Relaxed crystal structures

OsCd8Ge7P16 (I-4), relaxed in r2SCANh:
{"group": "I-4", "cell": {"a": 8.123, "c": 21.567}, "sites": [["Os", "2a", 0, 0, 0], ["Cd", "4e", 0, 0, 0.25], ["Cd", "4f", 0, 0.5, 0.0013], ["Cd", "8g", 0.2486, 0.2494, 0.876], ["Ge", "2b", 0, 0, 0.5], ["Ge", "2c", 0, 0.5, 0.25], ["Ge", "2d", 0, 0.5, 0.75], ["Ge", "8g", 0.249, 0.2504, 0.1254], ["P", "8g", 0.0146, 0.733, 0.3128], ["P", "8g", 0.0169, 0.733, 0.8124], ["P", "8g", 0.018, 0.2337, 0.5621], ["P", "8g", 0.019, 0.2248, 0.0604]]}

Cd8PbGe7P16 (I-4), relaxed in r2SCANh:
{"group": "I-4", "cell": {"a": 8.178, "c": 21.853}, "sites": [["Cd", "4e", 0, 0, 0.2445], ["Cd", "4f", 0, 0.5, 0.0009], ["Cd", "8g", 0.245, 0.247, 0.3725], ["Pb", "2a", 0, 0, 0], ["Ge", "2b", 0, 0, 0.5], ["Ge", "2c", 0, 0.5, 0.25], ["Ge", "2d", 0, 0.5, 0.75], ["Ge", "8g", 0.2429, 0.2452, 0.6273], ["P", "8g", 0.0153, 0.2615, 0.6912], ["P", "8g", 0.0171, 0.768, 0.4375], ["P", "8g", 0.0178, 0.7476, 0.9304], ["P", "8g", 0.0192, 0.2708, 0.1864]]}

CrCd8Ge7P16 (I-4), relaxed in r2SCANh:
{"group": "I-4", "cell": {"a": 8.125, "c": 21.592}, "sites": [["Cr", "2a", 0, 0, 0], ["Cd", "4e", 0, 0, 0.2489], ["Cd", "4f", 0, 0.5, 0.0012], ["Cd", "8g", 0.2464, 0.2487, 0.1239], ["Ge", "2b", 0, 0, 0.5], ["Ge", "2c", 0, 0.5, 0.25], ["Ge", "2d", 0, 0.5, 0.75], ["Ge", "8g", 0.2475, 0.2482, 0.3744], ["P", "8g", 0.014, 0.2656, 0.3121], ["P", "8g", 0.0155, 0.7666, 0.5623], ["P", "8g", 0.0177, 0.2678, 0.8128], ["P", "8g", 0.0232, 0.7712, 0.0619]]}

MnCd8Ge7P16 (I-4), relaxed in r2SCANh:
{"group": "I-4", "cell": {"a": 8.135, "c": 21.618}, "sites": [["Mn", "2a", 0, 0, 0], ["Cd", "4e", 0, 0, 0.2473], ["Cd", "4f", 0, 0.5, 0.0017], ["Cd", "8g", 0.2471, 0.2499, 0.1245], ["Ge", "2b", 0, 0, 0.5], ["Ge", "2c", 0, 0.5, 0.25], ["Ge", "2d", 0, 0.5, 0.75], ["Ge", "8g", 0.2452, 0.2484, 0.3747], ["P", "8g", 0.0138, 0.264, 0.311], ["P", "8g", 0.0151, 0.7665, 0.5623], ["P", "8g", 0.0187, 0.2686, 0.8134], ["P", "8g", 0.0217, 0.7657, 0.0631]]}

Cd8SnGe7P16 (I-4), relaxed in r2SCANh:
{"group": "I-4", "cell": {"a": 8.17, "c": 21.751}, "sites": [["Cd", "4e", 0, 0, 0.2461], ["Cd", "4f", 0, 0.5, 0.0006], ["Cd", "8g", 0.2465, 0.2474, 0.3733], ["Sn", "2a", 0, 0, 0], ["Ge", "2b", 0, 0, 0.5], ["Ge", "2c", 0, 0.5, 0.25], ["Ge", "2d", 0, 0.5, 0.75], ["Ge", "8g", 0.245, 0.2465, 0.6267], ["P", "8g", 0.016, 0.2631, 0.6902], ["P", "8g", 0.0171, 0.7677, 0.4375], ["P", "8g", 0.0183, 0.2697, 0.1867], ["P", "8g", 0.0179, 0.7538, 0.9327]]}

RuCd8Ge7P16 (I-4), relaxed in r2SCANh:
{"group": "I-4", "cell": {"a": 8.12, "c": 21.55}, "sites": [["Ru", "2a", 0, 0, 0], ["Cd", "4e", 0, 0, 0.2501], ["Cd", "4f", 0, 0.5, 0.0014], ["Cd", "8g", 0.2484, 0.2485, 0.8759], ["Ge", "2b", 0, 0, 0.5], ["Ge", "2c", 0, 0.5, 0.25], ["Ge", "2d", 0, 0.5, 0.75], ["Ge", "8g", 0.2491, 0.2501, 0.125], ["P", "8g", 0.0149, 0.7329, 0.313], ["P", "8g", 0.0173, 0.2338, 0.5622], ["P", "8g", 0.0172, 0.7331, 0.8124], ["P", "8g", 0.0191, 0.2244, 0.0604]]}

WCd8Ge7P16 (I-4), relaxed in r2SCANh:
{"group": "I-4", "cell": {"a": 8.137, "c": 21.686}, "sites": [["W", "2a", 0, 0, 0], ["Cd", "4e", 0, 0, 0.2475], ["Cd", "4f", 0, 0.5, 0.0003], ["Cd", "8g", 0.2478, 0.249, 0.1241], ["Ge", "2b", 0, 0, 0.5], ["Ge", "2c", 0, 0.5, 0.25], ["Ge", "2d", 0, 0.5, 0.75], ["Ge", "8g", 0.2448, 0.2461, 0.3733], ["P", "8g", 0.0123, 0.2645, 0.3112], ["P", "8g", 0.016, 0.7672, 0.5624], ["P", "8g", 0.0182, 0.2687, 0.8131], ["P", "8g", 0.0243, 0.767, 0.0629]]}
